Relaxed structures from a DFT study of SiMe2(NMe2)2 adsorbed on bare cubic TaN(100), distorted

They can include metastable forms and reference structures, such as a clean host or a free molecule. Learned potentials proposed many of the starting structures, and made any amorphous part.

A slab (C6H18N50SiTa48), relaxed in r2SCAN+rVV10 with the first 32 atoms held:
123
Lattice="12.4087 0 0 0 12.4087 0 0 0 26" pbc="T T F"
N 0 0 5
N 3.102 0 5
N 6.204 0 5
N 9.306 0 5
Ta 1.551 1.551 5
Ta 4.653 1.551 5
Ta 7.755 1.551 5
Ta 10.858 1.551 5
N 0 3.102 5
N 3.102 3.102 5
N 6.204 3.102 5
N 9.306 3.102 5
Ta 1.551 4.653 5
Ta 4.653 4.653 5
Ta 7.755 4.653 5
Ta 10.858 4.653 5
N 0 6.204 5
N 3.102 6.204 5
N 6.204 6.204 5
N 9.306 6.204 5
Ta 1.551 7.755 5
Ta 4.653 7.755 5
Ta 7.755 7.755 5
Ta 10.858 7.755 5
N 0 9.306 5
N 3.102 9.306 5
N 6.204 9.306 5
N 9.306 9.306 5
Ta 1.551 10.858 5
Ta 4.653 10.858 5
Ta 7.755 10.858 5
Ta 10.858 10.858 5
Ta 9.175 0.001 7.111
N 4.614 1.365 7.099
N 10.85 1.393 7.15
N 1.59 1.741 7.094
N 7.763 1.723 7.136
Ta 9.434 3.119 7.116
N 1.599 4.47 7.101
N 7.748 4.505 7.131
N 4.602 4.84 7.104
N 10.855 4.829 7.135
Ta 9.158 6.196 7.119
N 4.609 7.578 7.085
N 10.846 7.591 7.143
N 7.764 7.921 7.137
N 1.6 7.952 7.097
Ta 9.454 9.321 7.11
N 1.597 10.681 7.103
N 7.767 10.689 7.148
N 4.609 11.048 7.1
N 10.859 11.035 7.14
Ta 0.152 0.004 7.2
Ta 2.891 0.008 7.161
Ta 6.297 0 7.23
Ta 3.318 3.095 7.156
Ta 6.053 3.122 7.213
Ta 12.32 3.104 7.233
Ta 0.151 6.211 7.19
Ta 2.894 6.213 7.169
Ta 3.325 9.314 7.174
Ta 6.045 9.3 7.197
Ta 12.323 9.309 7.228
Ta 6.274 6.208 7.268
Ta 7.634 1.424 9.233
Ta 4.77 1.452 9.216
Ta 1.434 1.615 9.215
Ta 10.983 1.664 9.244
Ta 10.986 4.539 9.233
Ta 1.418 4.569 9.217
Ta 7.649 7.668 9.229
Ta 1.417 7.843 9.216
Ta 10.985 7.872 9.24
Ta 10.977 10.744 9.237
Ta 1.425 10.785 9.224
Ta 4.775 10.954 9.219
Ta 7.629 10.979 9.242
N 3.134 3.111 9.327
N 9.313 3.103 9.347
Ta 4.795 4.759 9.252
N 3.053 6.204 9.335
N 9.319 6.216 9.318
N 9.308 9.302 9.341
N 3.062 -0.001 9.382
Ta 7.649 4.767 9.382
Ta 4.75 7.663 9.36
N 3.12 9.312 9.35
N 9.302 12.407 9.355
N 6.235 3.081 9.498
N 12.376 6.206 9.544
N 6.251 9.326 9.51
N 12.371 0.002 9.555
N 6.19 0.004 9.939
N 0.028 3.097 9.91
N 0.018 9.314 9.929
N 6.276 6.298 10.177
H 3.873 4.436 11.304
N 4.652 7.551 11.648
N 7.644 4.814 11.668
H 9.747 5.102 11.845
H 2.812 6.504 11.773
H 6.915 2.837 11.903
Si 5.96 5.98 11.9
H 8.802 6.59 11.874
H 4.612 9.661 11.893
H 2.687 8.258 12.007
H 6.224 8.941 12
C 4.667 4.597 12.056
H 8.652 3.02 12.165
H 5.109 3.62 12.246
C 8.806 5.547 12.2
C 3.305 7.371 12.208
C 7.676 3.496 12.319
C 5.175 8.788 12.257
H 4.074 4.863 12.937
H 8.822 5.521 13.295
H 3.344 7.247 13.299
H 5.073 8.767 13.347
H 7.515 3.583 13.402
C 6.4 6.475 13.669
H 7.127 7.284 13.75
H 6.805 5.614 14.204
H 5.496 6.794 14.192

A slab (C6H18N50SiTa48), relaxed in r2SCAN+rVV10 with the first 32 atoms held:
123
Lattice="12.4087 0 0 0 12.4087 0 0 0 26" pbc="T T F"
N 0 0 5
N 3.102 0 5
N 6.204 0 5
N 9.306 0 5
Ta 1.551 1.551 5
Ta 4.653 1.551 5
Ta 7.755 1.551 5
Ta 10.858 1.551 5
N 0 3.102 5
N 3.102 3.102 5
N 6.204 3.102 5
N 9.306 3.102 5
Ta 1.551 4.653 5
Ta 4.653 4.653 5
Ta 7.755 4.653 5
Ta 10.858 4.653 5
N 0 6.204 5
N 3.102 6.204 5
N 6.204 6.204 5
N 9.306 6.204 5
Ta 1.551 7.755 5
Ta 4.653 7.755 5
Ta 7.755 7.755 5
Ta 10.858 7.755 5
N 0 9.306 5
N 3.102 9.306 5
N 6.204 9.306 5
N 9.306 9.306 5
Ta 1.551 10.858 5
Ta 4.653 10.858 5
Ta 7.755 10.858 5
Ta 10.858 10.858 5
N 4.591 1.373 7.091
N 10.829 1.381 7.145
N 1.609 1.746 7.102
N 7.777 1.708 7.128
Ta 9.454 3.123 7.116
N 1.6 4.481 7.097
N 7.757 4.474 7.127
N 10.862 4.831 7.134
N 4.667 4.859 7.086
Ta 9.163 6.186 7.13
N 4.665 7.545 7.089
N 10.848 7.584 7.139
N 1.601 7.927 7.115
N 7.773 7.922 7.117
Ta 3.304 9.281 7.146
Ta 9.462 9.312 7.115
N 1.6 10.669 7.106
N 4.588 11.031 7.111
N 10.86 11.03 7.139
Ta 9.155 12.381 7.113
Ta 0.141 0.005 7.187
Ta 2.878 0.001 7.156
Ta 3.321 3.139 7.166
Ta 6.062 3.113 7.246
Ta 12.328 3.1 7.218
Ta 0.156 6.211 7.185
Ta 2.923 6.201 7.165
Ta 6.068 9.303 7.212
Ta 12.33 9.303 7.231
N 7.761 10.669 7.157
Ta 6.282 12.391 7.215
Ta 6.346 6.173 7.311
Ta 4.78 1.446 9.202
Ta 7.636 1.396 9.229
Ta 1.436 1.634 9.218
Ta 11.002 1.659 9.241
Ta 11.004 4.532 9.231
Ta 1.419 4.574 9.208
Ta 7.676 7.691 9.203
Ta 1.426 7.845 9.23
Ta 4.704 7.838 9.188
Ta 10.99 7.87 9.241
Ta 10.979 10.746 9.238
Ta 1.441 10.776 9.226
Ta 4.777 10.936 9.235
N 9.334 3.095 9.332
Ta 4.742 4.612 9.299
Ta 7.664 4.763 9.323
N 3.068 6.211 9.322
N 9.333 6.216 9.329
Ta 7.627 10.952 9.254
N 9.306 12.394 9.348
N 3.07 -0.001 9.358
N 3.119 3.075 9.38
N 3.131 9.337 9.42
N 9.314 9.309 9.364
N 6.281 3.051 9.535
N 12.391 6.212 9.543
N 12.383 12.405 9.547
N 6.101 6.271 9.642
N 6.242 9.314 9.624
N 0.025 3.099 9.944
N 0.014 9.313 9.935
N 6.192 12.404 9.966
H 3.708 2.586 11.635
N 4.687 4.45 11.72
H 9.139 3.268 11.757
H 2.584 4.561 11.829
N 7.689 4.802 11.765
H 3.384 6.137 11.813
H 6.033 7.669 11.847
H 5.463 2.469 11.896
H 9.67 5.539 11.865
H 8.444 6.801 11.884
H 7.49 2.688 11.973
C 4.564 3.029 12.151
C 8.187 3.481 12.243
C 3.448 5.124 12.2
C 8.683 5.802 12.25
Si 6.105 5.229 12.531
C 5.895 7.065 12.743
H 4.9 7.276 13.141
H 4.388 2.955 13.228
H 8.333 3.483 13.327
H 3.392 5.126 13.296
H 8.727 5.816 13.346
H 6.612 7.41 13.493
C 6.154 4.57 14.287
H 6.273 3.492 14.381
H 5.236 4.852 14.809
H 6.977 5.043 14.829

A slab (C6H18N50SiTa48), relaxed in rev-vdW-DF2 with the first 32 atoms held:
123
Lattice="12.4534 0 0 0 12.4534 0 0 0 26.0936" pbc="T T F"
N 0 0 5.018
N 3.113 0 5.018
N 6.226 0 5.018
N 9.339 0 5.018
Ta 1.557 1.557 5.018
Ta 4.67 1.557 5.018
Ta 7.783 1.557 5.018
Ta 10.897 1.557 5.018
N 0 3.113 5.018
N 3.113 3.113 5.018
N 6.226 3.113 5.018
N 9.339 3.113 5.018
Ta 1.557 4.67 5.018
Ta 4.67 4.67 5.018
Ta 7.783 4.67 5.018
Ta 10.897 4.67 5.018
N 0 6.226 5.018
N 3.113 6.226 5.018
N 6.226 6.226 5.018
N 9.339 6.226 5.018
Ta 1.557 7.783 5.018
Ta 4.67 7.783 5.018
Ta 7.783 7.783 5.018
Ta 10.897 7.783 5.018
N 0 9.339 5.018
N 3.113 9.339 5.018
N 6.226 9.339 5.018
N 9.339 9.339 5.018
Ta 1.557 10.897 5.018
Ta 4.67 10.897 5.018
Ta 7.783 10.897 5.018
Ta 10.897 10.897 5.018
N 4.652 1.381 7.144
N 1.576 1.739 7.142
N 1.588 4.491 7.145
N 7.78 4.522 7.148
N 4.622 4.844 7.138
N 4.632 7.619 7.116
N 1.586 7.976 7.139
N 1.585 10.727 7.149
N 4.646 11.075 7.141
Ta 0.133 0.003 7.242
Ta 2.936 0.007 7.183
Ta 9.211 0.001 7.156
N 10.892 1.4 7.17
N 7.788 1.727 7.159
Ta 3.304 3.102 7.18
Ta 6.094 3.137 7.244
Ta 9.465 3.124 7.163
N 10.888 4.841 7.156
Ta 0.13 6.231 7.231
Ta 2.932 6.238 7.197
Ta 9.187 6.218 7.165
N 10.883 7.622 7.163
N 7.792 7.945 7.168
Ta 3.31 9.348 7.197
Ta 6.082 9.327 7.233
Ta 9.481 9.353 7.155
N 7.792 10.732 7.169
N 10.895 11.067 7.162
Ta 6.327 0.001 7.255
Ta 12.352 3.114 7.258
Ta 6.293 6.232 7.274
Ta 12.356 9.346 7.253
Ta 7.685 1.448 9.268
Ta 4.759 1.476 9.262
Ta 1.469 1.558 9.261
Ta 10.994 1.633 9.277
Ta 1.447 4.645 9.259
Ta 10.997 4.586 9.262
Ta 4.793 4.769 9.294
Ta 7.683 7.707 9.276
Ta 1.447 7.814 9.252
Ta 10.991 7.871 9.27
Ta 10.989 10.821 9.271
Ta 1.458 10.882 9.27
Ta 4.764 10.969 9.261
Ta 7.683 10.997 9.277
N 9.346 -0.001 9.422
N 3.149 3.123 9.364
N 9.335 3.111 9.399
Ta 7.689 4.766 9.412
N 3.057 6.222 9.414
N 9.358 6.241 9.376
Ta 4.751 7.697 9.404
N 3.13 9.344 9.393
N 9.33 9.338 9.392
N 6.24 3.091 9.534
N 6.259 9.358 9.543
N 3.072 12.451 9.462
N 12.419 0.002 9.639
N 12.415 6.229 9.615
N 0.041 3.105 9.777
N 0.031 9.348 9.8
N 6.211 0 9.869
N 6.296 6.307 10.197
H 3.886 4.462 11.35
N 7.683 4.818 11.705
N 4.69 7.593 11.698
H 6.92 2.841 11.939
H 9.798 5.08 11.891
Si 5.995 5.997 11.945
H 2.837 6.548 11.851
H 8.864 6.591 11.916
H 6.291 8.969 12.035
H 4.676 9.713 11.951
C 4.686 4.617 12.11
H 2.725 8.315 12.089
H 8.672 3.002 12.207
C 8.855 5.54 12.245
H 5.123 3.631 12.302
C 3.346 7.419 12.281
C 5.237 8.825 12.306
C 7.694 3.495 12.358
H 4.087 4.89 12.995
H 8.867 5.511 13.348
H 7.531 3.586 13.449
H 3.402 7.292 13.38
H 5.147 8.802 13.406
C 6.445 6.488 13.725
H 7.185 7.296 13.805
H 6.846 5.615 14.26
H 5.538 6.815 14.255

A slab (C6H18N50SiTa48), relaxed in vdW-DF2 with the first 32 atoms held:
123
Lattice="12.7711 0 0 0 12.7711 0 0 0 26.7592" pbc="T T F"
N 0 0 5.146
N 3.193 0 5.146
N 6.385 0 5.146
N 9.578 0 5.146
Ta 1.596 1.596 5.146
Ta 4.789 1.596 5.146
Ta 7.981 1.596 5.146
Ta 11.175 1.596 5.146
N 0 3.193 5.146
N 3.193 3.193 5.146
N 6.385 3.193 5.146
N 9.578 3.193 5.146
Ta 1.596 4.789 5.146
Ta 4.789 4.789 5.146
Ta 7.981 4.789 5.146
Ta 11.175 4.789 5.146
N 0 6.385 5.146
N 3.193 6.385 5.146
N 6.385 6.385 5.146
N 9.578 6.385 5.146
Ta 1.596 7.981 5.146
Ta 4.789 7.981 5.146
Ta 7.981 7.981 5.146
Ta 11.175 7.981 5.146
N 0 9.578 5.146
N 3.193 9.578 5.146
N 6.385 9.578 5.146
N 9.578 9.578 5.146
Ta 1.596 11.175 5.146
Ta 4.789 11.175 5.146
Ta 7.981 11.175 5.146
Ta 11.175 11.175 5.146
N 4.734 1.389 7.312
N 8.04 1.712 7.332
N 1.665 1.801 7.312
Ta 9.623 3.379 7.333
N 1.657 4.632 7.336
N 7.854 4.694 7.324
N 4.766 7.776 7.286
N 1.668 8.198 7.31
Ta 9.658 9.708 7.329
N 1.648 11.019 7.331
N 4.743 11.343 7.328
Ta 9.504 12.652 7.327
Ta 0.179 0.04 7.41
Ta 2.957 0.019 7.377
N 11.118 1.522 7.353
Ta 3.441 3.177 7.373
Ta 6.207 3.185 7.409
N 4.74 4.947 7.371
N 11.3 4.944 7.366
Ta 9.517 6.237 7.359
Ta 0.199 6.425 7.401
Ta 2.98 6.408 7.392
N 11.13 7.882 7.353
N 8.017 8.047 7.36
Ta 3.442 9.566 7.375
N 7.905 11.01 7.407
N 11.26 11.344 7.377
Ta 12.745 3.197 7.506
Ta 6.209 9.539 7.452
Ta 12.72 9.592 7.498
Ta 6.441 12.76 7.495
Ta 6.424 6.368 7.585
Ta 7.844 1.44 9.509
Ta 4.942 1.494 9.536
Ta 1.456 1.701 9.54
Ta 11.323 1.746 9.533
Ta 11.361 4.656 9.546
Ta 1.422 8.103 9.523
Ta 11.307 8.128 9.535
Ta 1.439 11.073 9.546
Ta 4.939 11.323 9.532
N 3.181 0.002 9.594
N 9.553 0.008 9.595
N 3.216 3.195 9.567
N 9.609 3.209 9.57
Ta 1.481 4.673 9.551
Ta 5.017 4.96 9.59
N 3.183 6.379 9.602
N 9.61 6.41 9.604
Ta 7.845 7.815 9.553
Ta 4.857 7.958 9.645
N 3.183 9.593 9.581
N 9.605 9.571 9.594
Ta 11.314 11.032 9.561
Ta 7.83 11.325 9.585
N 12.726 0.014 9.797
N 6.429 3.195 9.767
N 12.755 6.394 9.793
N 6.45 9.606 9.818
Ta 7.96 4.885 9.871
N 6.372 0.018 10.314
N 0.043 3.184 10.29
N 0.008 9.583 10.297
N 6.328 6.508 10.698
N 8.332 4.662 11.953
N 4.629 8.106 12.101
H 9.798 6.181 12.202
H 3.02 6.691 12.227
H 2.52 8.393 12.236
H 6.981 3.059 12.314
H 10.448 4.532 12.331
H 4.113 10.164 12.287
H 8.692 2.591 12.411
Si 5.989 6.862 12.398
H 5.857 9.844 12.36
C 7.967 3.401 12.624
C 9.571 5.176 12.556
C 3.273 7.683 12.593
C 4.88 9.478 12.66
H 7.871 8.498 12.823
H 4.555 4.826 12.856
C 5.258 5.449 13.419
C 7.342 7.727 13.392
H 7.957 3.53 13.716
H 9.493 5.203 13.653
H 8.077 6.999 13.734
H 3.239 7.686 13.689
H 6.056 4.803 13.782
H 4.82 9.469 13.755
H 4.724 5.842 14.29
H 6.913 8.207 14.277
